Relaxed structures: Hg0.25Zn0.4375Cd0.3125Se/Hg0.5625Mg0.4375S on Zn0.6875Cd0.3125Se(110)

Each layer is strained to the substrate's lattice, and an alloy is one quasirandom cell.

Bulk Hg0.25Zn0.4375Cd0.3125Se, strained in its (110) plane (5 Cd, 4 Hg, 16 Se and 7 Zn atoms), relaxed in r2SCAN+rVV10:
32
Lattice="8.1939 0 0 0 11.588 0 0 0 8.5399" pbc="T T T"
Se 2.049 4.447 0.947
Se 6.146 4.426 0.931
Se 6.271 10.117 0.908
Zn 8.172 0.047 1.005
Cd 4.143 0.065 1.022
Zn 4.112 5.774 1.014
Zn 8.181 5.772 1.01
Se 1.945 10.231 1.016
Se 8.188 1.306 3.085
Se 4.105 7.073 3.073
Hg 1.972 8.641 3.112
Hg 6.202 8.708 3.149
Se 4.089 1.45 3.225
Cd 1.991 3.007 3.159
Hg 6.192 3.034 3.156
Se 8.171 6.911 3.207
Se 2.049 10.091 5.32
Cd 4.138 0.058 5.431
Cd 8.171 0.092 5.42
Hg 4.09 5.823 5.408
Zn 8.174 5.76 5.4
Se 1.919 4.299 5.464
Se 6.256 4.29 5.472
Se 6.163 9.984 5.478
Se 4.095 1.686 7.491
Zn 2.013 2.984 7.527
Zn 6.18 2.963 7.518
Se 8.1 7.099 7.472
Zn 6.208 8.623 7.501
Cd 2 8.652 7.478
Se 0.001 1.562 7.612
Se 4.201 7.258 7.628

Bulk Hg0.5625Mg0.4375S, strained in its (110) plane (9 Hg, 7 Mg and 16 S atoms), relaxed in r2SCAN+rVV10:
32
Lattice="8.1939 0 0 0 11.588 0 0 0 8.1871" pbc="T T T"
S 2.127 4.341 0.944
Hg 4.129 0.08 0.978
Hg 8.185 0.056 1.009
S 6.026 4.265 1.014
Hg 8.151 5.699 0.986
Mg 4.1 5.791 1.017
S 6.152 10.093 0.965
S 2.064 10.162 1.015
S 4.215 1.438 3.136
S 8.157 1.561 3.074
Hg 2.133 2.934 3.09
Mg 6.144 2.945 3.071
S 4.092 7.093 3.081
S 8.181 7.193 3.069
Hg 2.065 8.662 3.076
Hg 6.111 8.689 3.095
Mg 4.097 0.01 5.116
Hg 8.152 0.032 5.13
S 6.042 4.272 5.124
Hg 8.154 5.702 5.146
Mg 4.119 5.793 5.148
S 2.092 10.209 5.112
S 2.132 4.366 5.217
S 6.06 10.141 5.202
S 4.075 1.513 7.054
Hg 2.116 8.636 7.143
S 8.166 1.616 7.161
Mg 2.051 2.891 7.163
Mg 6.09 2.904 7.161
S 4.215 7.171 7.175
S 8.143 7.289 7.159
Mg 6.146 8.684 7.164

A superlattice of the two layers (10 Cd, 26 Hg, 14 Mg, 32 S, 32 Se and 14 Zn atoms), relaxed in r2SCAN:
128
Lattice="8.1939 0 0 0 11.588 0 0 0 33.4538" pbc="T T T"
Zn 8.165 0.095 0.946
Se 2.065 4.477 0.937
Se 6.16 4.479 0.878
Zn 4.115 5.835 0.918
Cd 4.121 0.102 0.986
Zn 0.02 5.831 1.012
Se 1.938 10.248 0.999
Se 6.256 10.175 0.962
Se 0.015 1.362 3.04
Se 4.11 7.127 2.997
Hg 6.219 3.106 3.115
Hg 1.968 8.676 3.116
Se 4.099 1.527 3.169
Cd 1.995 3.084 3.171
Se 8.168 6.953 3.22
Hg 6.207 8.754 3.2
Hg 4.105 5.868 5.331
Se 2.053 10.144 5.311
Cd 4.133 0.126 5.371
Cd 8.175 0.146 5.372
Zn 8.167 5.816 5.412
Se 6.26 4.33 5.457
Se 1.919 4.367 5.469
Se 6.157 10.054 5.498
Se 4.088 1.732 7.456
Zn 2.013 3.038 7.521
Zn 6.176 2.998 7.51
Se 8.092 7.169 7.468
Cd 2.004 8.715 7.483
Zn 6.183 8.675 7.518
Se 0.003 1.61 7.579
Se 4.192 7.293 7.585
Cd 4.132 0.123 9.532
Zn 8.167 0.107 9.518
Se 2.045 4.502 9.48
Se 6.141 4.465 9.471
Zn 4.113 5.824 9.525
Zn 8.171 5.822 9.526
Se 6.262 10.178 9.455
Se 1.937 10.285 9.568
Se 8.18 1.388 11.585
Se 4.098 7.147 11.576
Se 4.08 1.525 11.733
Cd 1.984 3.083 11.71
Hg 6.182 3.114 11.74
Se 8.157 6.971 11.712
Hg 1.958 8.702 11.68
Hg 6.194 8.779 11.711
Cd 4.114 0.121 13.918
Cd 8.165 0.139 13.887
Zn 8.166 5.819 13.889
Hg 4.081 5.912 13.899
Se 2.04 10.137 13.9
Se 1.921 4.373 14.018
Se 6.141 10.062 14.027
Se 6.236 4.364 14.058
Se 8.095 7.249 15.879
Se 4.087 1.707 16.015
Se 8.185 1.676 16.029
Zn 2.024 3.046 16.086
Zn 6.148 3.037 16.127
Cd 2.049 8.736 16.102
Zn 6.155 8.716 16.07
Se 4.208 7.269 16.174
S 2.11 4.309 18.029
Hg 8.156 5.724 18.032
S 6.164 10.035 17.987
Hg 4.143 0.043 18.056
Hg 8.165 0.045 18.109
S 6.071 4.217 18.129
Mg 4.122 5.686 18.171
S 2.055 10.165 18.168
Hg 6.103 8.642 20.129
S 8.151 1.499 20.205
Hg 2.135 2.848 20.151
Mg 6.148 2.871 20.176
S 4.102 7.024 20.209
S 8.187 7.155 20.156
Hg 2.089 8.603 20.182
S 4.224 1.38 20.251
S 6.045 4.219 22.213
Hg 8.159 5.651 22.23
S 2.114 10.157 22.222
Mg 4.114 11.552 22.229
S 2.128 4.297 22.292
Mg 4.111 5.717 22.265
S 6.06 10.072 22.272
Hg 8.158 11.543 22.258
S 4.093 1.468 24.156
Mg 2.062 2.835 24.244
Mg 6.113 2.852 24.24
Hg 2.11 8.566 24.231
Mg 6.14 8.612 24.231
S 8.18 1.555 24.275
S 4.213 7.102 24.277
S 8.137 7.22 24.263
S 2.129 4.285 26.211
S 6.151 10.024 26.22
Hg 4.125 0.012 26.253
S 6.038 4.202 26.282
Mg 4.111 5.717 26.295
Hg 8.153 5.656 26.308
S 2.059 10.099 26.29
Hg 8.18 11.585 26.32
Hg 2.123 2.866 28.34
Mg 6.141 2.869 28.321
Hg 2.07 8.587 28.335
Hg 6.102 8.625 28.344
S 4.211 1.377 28.408
S 8.147 1.485 28.392
S 4.093 7.015 28.362
S 8.179 7.127 28.404
S 6.05 4.216 30.354
Mg 4.104 5.701 30.422
S 2.11 10.159 30.361
Mg 4.112 11.553 30.396
S 2.11 4.295 30.474
Hg 8.149 5.667 30.522
S 6.061 10.068 30.471
Hg 8.16 11.546 30.468
S 4.091 1.491 32.311
Mg 2.052 2.831 32.412
Mg 6.126 2.834 32.357
S 4.193 7.129 32.42
Hg 2.099 8.596 32.395
Mg 6.154 8.594 32.414
S 8.18 1.505 32.543
S 8.148 7.197 32.575
